Relaxed structures: I-42d AgGaTe2(101) on F-43m CdTe(110)

2 cells of AgGaTe2(101) on 3 of CdTe(110), with [010] along [001]; the film is strained by +3.3% and +1.6% in the plane and −2.6% along its normal. The learned potential PET-MAD placed the film on the substrate, for up to three pairs of terminations. DFT then relaxed up to 6 Å on each side of the interface, with the rest of the substrate held and the rest of the film rigid, and the same atoms of each slab alone.

The interface (16 Ag, 30 Cd, 16 Ga and 62 Te atoms), relaxed in r2SCAN+rVV10:
124
Lattice="0 6.5269 0 -13.8457 0 0 0 0 57.6" pbc="T T F"
Te -9.233 5.041 6.969
Te -4.618 5.041 6.969
Te -0.002 5.041 6.969
Cd -11.542 3.733 7.775
Cd -6.927 3.733 7.775
Cd -2.311 3.733 7.775
Cd -9.231 6.459 9.389
Cd -4.616 6.459 9.389
Cd -0.001 6.459 9.389
Te -11.541 1.579 9.517
Te -6.926 1.579 9.517
Te -2.31 1.579 9.517
Cd -11.538 3.264 11.779
Cd -6.923 3.264 11.779
Cd -2.308 3.264 11.779
Te -9.23 4.895 11.779
Te -4.615 4.895 11.779
Te 0 4.895 11.779
Cd -9.23 0 14.087
Cd -4.615 0 14.087
Cd 0 0 14.087
Te -11.538 1.632 14.087
Te -6.923 1.632 14.087
Te -2.308 1.632 14.087
Cd -11.538 3.264 16.395
Cd -6.923 3.264 16.395
Cd -2.308 3.264 16.395
Te -9.23 4.895 16.395
Te -4.615 4.895 16.395
Te 0 4.895 16.395
Cd -9.23 0 18.702
Cd -4.615 0 18.702
Cd 0 0 18.702
Te -11.538 1.632 18.702
Te -6.923 1.632 18.702
Te -2.308 1.632 18.702
Cd -11.538 3.264 21.01
Cd -6.923 3.264 21.01
Cd -2.308 3.264 21.01
Te -9.23 4.895 21.01
Te -4.615 4.895 21.01
Te 0 4.895 21.01
Cd -9.23 0 23.317
Cd -4.615 0 23.317
Cd 0 0 23.317
Te -11.538 1.632 23.317
Te -6.923 1.632 23.317
Te -2.308 1.632 23.317
Cd -2.42 3.561 25.329
Te -13.778 4.841 25.558
Te -9.249 4.769 25.569
Cd -6.904 3.199 25.686
Cd -11.479 3.074 25.782
Te -4.712 5.07 25.755
Cd -0.205 0.409 27.336
Te -2.273 2.173 27.729
Te -7.034 1.484 27.919
Cd -4.478 0.406 27.986
Cd -9.269 6.191 27.986
Te -11.572 1.362 28.052
Ag -1.852 3.976 29.726
Te -10.078 4.244 30.087
Ag -8.417 2.158 30.203
Te -3.2 6.227 30.451
Ag -11.705 1.9 30.822
Te -0.316 3.061 31.797
Te -7.509 0.187 31.885
Ag -5.265 5.216 31.878
Ga -2.422 1.446 32.3
Ga -9.508 5.095 32.45
Te -11.641 0.024 32.995
Te -4.518 2.955 33.117
Ga -13.653 4.906 33.681
Ga -6.754 1.76 33.816
Te -8.803 3.371 34.341
Te -1.808 6.489 34.383
Ag -10.933 1.718 35.083
Ag -4.01 4.981 35.083
Te -6.097 0.16 35.792
Te -13.019 3.424 35.792
Ag -1.268 1.726 36.502
Ag -8.19 4.989 36.502
Te -10.377 0.032 37.231
Te -3.454 3.295 37.231
Ga -5.487 1.687 37.854
Ga -12.41 4.951 37.854
Te -7.602 3.152 38.518
Te -0.679 6.415 38.518
Ga -9.713 1.684 39.185
Ga -2.79 4.947 39.185
Te -4.813 0.036 39.809
Te -11.736 3.299 39.809
Ag -0.067 1.718 40.534
Ag -6.99 4.981 40.534
Te -9.076 0.16 41.243
Te -2.154 3.424 41.243
Ag -4.247 1.726 41.953
Ag -11.17 4.989 41.953
Te -13.357 0.032 42.683
Te -6.434 3.295 42.683
Ga -8.467 1.687 43.305
Ga -1.544 4.951 43.305
Te -10.582 3.152 43.969
Te -3.659 6.415 43.969
Ga -12.693 1.684 44.637
Ga -5.77 4.947 44.637
Te -7.793 0.036 45.26
Te -0.87 3.299 45.26
Ag -3.046 1.721 46.016
Ag -9.969 4.985 46.016
Te -12.046 0.189 46.7
Te -5.123 3.453 46.7
Ag -7.059 1.6 47.471
Ag -0.136 4.864 47.471
Te -9.318 3.186 48.068
Te -2.395 6.449 48.068
Ga -11.467 1.698 48.8
Ga -4.545 4.962 48.8
Ga -1.917 2.081 49.413
Ga -8.84 5.345 49.413
Te -13.446 3.222 49.675
Te -6.523 6.486 49.675
Te -3.837 3.241 50.632
Te -10.76 6.504 50.632

The strained slab of I-42d AgGaTe2(101) alone (16 Ag, 16 Ga and 32 Te atoms), relaxed in r2SCAN+rVV10:
64
Lattice="0 6.5269 0 -13.8457 0 0 0 0 34.56" pbc="T T F"
Te -3.276 0.622 6.992
Te -10.199 3.886 6.992
Ag -8.788 1.781 7.645
Ag -1.865 5.045 7.645
Ag -11.623 2.055 8.432
Ag -4.7 5.319 8.433
Te -0.425 3.158 8.782
Te -7.347 6.422 8.782
Ga -2.554 1.59 9.278
Ga -9.477 4.854 9.278
Te -4.627 3.117 10.037
Te -11.549 6.381 10.037
Ga -6.772 1.668 10.68
Ga -13.695 4.931 10.68
Te -1.852 0.027 11.309
Te -8.775 3.29 11.309
Ag -10.939 1.718 12.035
Ag -4.016 4.981 12.035
Te -6.102 0.16 12.744
Te -13.025 3.424 12.744
Ag -1.273 1.726 13.454
Ag -8.196 4.99 13.454
Te -10.382 0.032 14.184
Te -3.459 3.296 14.184
Ga -5.492 1.688 14.806
Ga -12.415 4.951 14.806
Te -7.608 3.152 15.47
Te -0.685 6.416 15.47
Ga -9.718 1.684 16.137
Ga -2.795 4.948 16.137
Te -4.818 0.036 16.761
Te -11.741 3.3 16.761
Ag -0.073 1.718 17.486
Ag -6.995 4.981 17.486
Te -9.082 0.16 18.195
Te -2.159 3.424 18.195
Ag -4.253 1.726 18.905
Ag -11.175 4.99 18.905
Te -13.362 0.032 19.635
Te -6.439 3.296 19.635
Ga -8.472 1.688 20.258
Ga -1.549 4.951 20.258
Te -10.588 3.152 20.921
Te -3.665 6.416 20.921
Ga -12.698 1.684 21.589
Ga -5.775 4.948 21.589
Te -7.798 0.036 22.212
Te -0.875 3.3 22.212
Ag -3.052 1.722 22.968
Ag -9.975 4.985 22.968
Te -12.051 0.189 23.652
Te -5.128 3.453 23.652
Ag -7.064 1.601 24.423
Ag -0.141 4.864 24.423
Te -9.323 3.186 25.02
Te -2.4 6.449 25.02
Ga -11.473 1.699 25.752
Ga -4.55 4.962 25.752
Ga -1.923 2.082 26.365
Ga -8.846 5.345 26.365
Te -13.451 3.222 26.627
Te -6.528 6.486 26.627
Te -3.843 3.241 27.584
Te -10.766 6.505 27.584

The interface (16 Ag, 30 Cd, 16 Ga and 62 Te atoms), relaxed in r2SCAN+rVV10:
124
Lattice="0 6.5269 0 -13.8457 0 0 0 0 57.6" pbc="T T F"
Te -9.233 5.041 7.044
Te -4.618 5.041 7.044
Te -0.002 5.041 7.044
Cd -11.542 3.733 7.85
Cd -6.927 3.733 7.85
Cd -2.311 3.733 7.85
Cd -9.231 6.459 9.464
Cd -4.616 6.459 9.464
Cd -0.001 6.459 9.464
Te -11.541 1.579 9.592
Te -6.926 1.579 9.592
Te -2.31 1.579 9.592
Cd -11.538 3.264 11.854
Cd -6.923 3.264 11.854
Cd -2.308 3.264 11.854
Te -9.23 4.895 11.854
Te -4.615 4.895 11.854
Te 0 4.895 11.854
Cd -9.23 0 14.162
Cd -4.615 0 14.162
Cd 0 0 14.162
Te -11.538 1.632 14.162
Te -6.923 1.632 14.162
Te -2.308 1.632 14.162
Cd -11.538 3.264 16.47
Cd -6.923 3.264 16.47
Cd -2.308 3.264 16.47
Te -9.23 4.895 16.47
Te -4.615 4.895 16.47
Te 0 4.895 16.47
Cd -9.23 0 18.777
Cd -4.615 0 18.777
Cd 0 0 18.777
Te -11.538 1.632 18.777
Te -6.923 1.632 18.777
Te -2.308 1.632 18.777
Cd -11.538 3.264 21.085
Cd -6.923 3.264 21.085
Cd -2.308 3.264 21.085
Te -9.23 4.895 21.085
Te -4.615 4.895 21.085
Te 0 4.895 21.085
Cd -9.23 0 23.393
Cd -4.615 0 23.393
Cd 0 0 23.393
Te -11.538 1.632 23.393
Te -6.923 1.632 23.393
Te -2.308 1.632 23.393
Cd -11.651 3.284 25.62
Te -9.232 4.787 25.616
Cd -6.851 3.271 25.72
Cd -2.333 3.278 25.696
Te -0.081 4.964 25.695
Te -4.595 4.98 25.834
Te -6.843 1.261 27.785
Cd -13.746 0.193 27.93
Te -11.554 1.862 27.931
Cd -9.609 6.326 27.891
Te -2.312 1.779 28.175
Cd -4.418 6.359 28.36
Te -7.978 2.518 29.98
Te -13.643 4.81 30.055
Ga -1.953 3.307 30.365
Ga -9.392 6.483 30.473
Te -4.176 4.846 30.82
Te -11.261 1.53 31.56
Ga -6.36 3.55 31.791
Ga -13.345 0.107 31.977
Te -1.591 1.704 32.427
Te -8.308 5.162 32.556
Ag -3.713 6.52 33.06
Ag -10.504 3.618 33.271
Te -5.639 1.955 33.784
Te -12.74 5.081 34.014
Ag -0.973 3.357 34.576
Ag -7.719 0.34 34.705
Te -9.995 1.766 35.339
Te -3.072 5.029 35.339
Ga -12.028 0.158 35.962
Ga -5.106 3.421 35.962
Te -0.298 1.622 36.626
Te -7.221 4.886 36.626
Ga -2.408 0.154 37.293
Ga -9.331 3.418 37.293
Te -4.431 1.77 37.916
Te -11.354 5.034 37.916
Ag -6.609 0.188 38.642
Ag -13.532 3.451 38.642
Te -8.695 1.894 39.351
Te -1.772 5.157 39.351
Ag -10.789 0.196 40.061
Ag -3.866 3.46 40.061
Te -12.975 1.766 40.791
Te -6.052 5.029 40.791
Ga -1.163 0.158 41.413
Ga -8.085 3.421 41.413
Te -3.278 1.622 42.077
Te -10.201 4.886 42.077
Ga -5.388 0.154 42.744
Ga -12.311 3.418 42.744
Te -7.411 1.77 43.368
Te -0.488 5.034 43.368
Ag -9.589 0.188 44.093
Ag -2.666 3.451 44.093
Te -11.675 1.894 44.802
Te -4.752 5.157 44.802
Ag -13.768 0.196 45.512
Ag -6.846 3.46 45.512
Te -2.081 1.768 46.245
Te -9.004 5.032 46.245
Ga -4.086 0.144 46.864
Ga -11.009 3.408 46.864
Te -6.232 1.594 47.509
Te -13.155 4.857 47.509
Ga -8.314 0.077 48.275
Ga -1.391 3.34 48.275
Te -10.467 1.622 48.76
Te -3.545 4.886 48.76
Ag -13.119 0.536 49.11
Ag -6.196 3.8 49.11
Ag -2.121 0.29 49.849
Ag -9.043 3.553 49.849
Te -0.687 2.36 50.572
Te -7.61 5.623 50.572

The strained slab of I-42d AgGaTe2(101) alone (16 Ag, 16 Ga and 32 Te atoms), relaxed in r2SCAN+rVV10:
64
Lattice="0 6.5269 0 -13.8457 0 0 0 0 34.56" pbc="T T F"
Te -7.06 1.72 6.988
Te -0.138 4.984 6.99
Te -11.269 1.663 7.944
Te -4.347 4.927 7.944
Ga -8.951 0.545 8.22
Ga -2.029 3.808 8.22
Ga -13.252 0.153 8.821
Ga -6.329 3.417 8.821
Te -1.569 1.638 9.522
Te -8.491 4.902 9.522
Ag -3.821 0.04 10.135
Ag -10.744 3.303 10.135
Te -5.748 1.914 10.914
Te -12.671 5.177 10.914
Ag -7.83 0.16 11.568
Ag -0.907 3.423 11.567
Te -9.998 1.759 12.353
Te -3.075 5.022 12.353
Ga -12.031 0.151 12.975
Ga -5.109 3.414 12.975
Te -0.301 1.615 13.639
Te -7.224 4.879 13.639
Ga -2.411 0.147 14.307
Ga -9.334 3.411 14.307
Te -4.434 1.763 14.93
Te -11.357 5.026 14.93
Ag -6.612 0.181 15.655
Ag -13.534 3.444 15.655
Te -8.698 1.887 16.364
Te -1.775 5.15 16.364
Ag -10.792 0.189 17.074
Ag -3.869 3.453 17.074
Te -12.978 1.759 17.804
Te -6.055 5.022 17.804
Ga -1.165 0.151 18.427
Ga -8.088 3.414 18.427
Te -3.281 1.615 19.09
Te -10.204 4.879 19.09
Ga -5.391 0.147 19.758
Ga -12.314 3.411 19.758
Te -7.414 1.763 20.381
Te -0.491 5.026 20.381
Ag -9.591 0.181 21.106
Ag -2.669 3.444 21.106
Te -11.678 1.887 21.816
Te -4.755 5.15 21.816
Ag -13.771 0.189 22.526
Ag -6.848 3.453 22.526
Te -2.084 1.761 23.258
Te -9.007 5.025 23.258
Ga -4.089 0.137 23.877
Ga -11.012 3.4 23.877
Te -6.235 1.587 24.523
Te -13.158 4.85 24.523
Ga -8.317 0.07 25.288
Ga -1.394 3.333 25.288
Te -10.47 1.615 25.773
Te -3.547 4.879 25.773
Ag -13.122 0.529 26.123
Ag -6.199 3.793 26.123
Ag -2.123 0.282 26.862
Ag -9.046 3.546 26.862
Te -0.69 2.353 27.586
Te -7.613 5.616 27.586
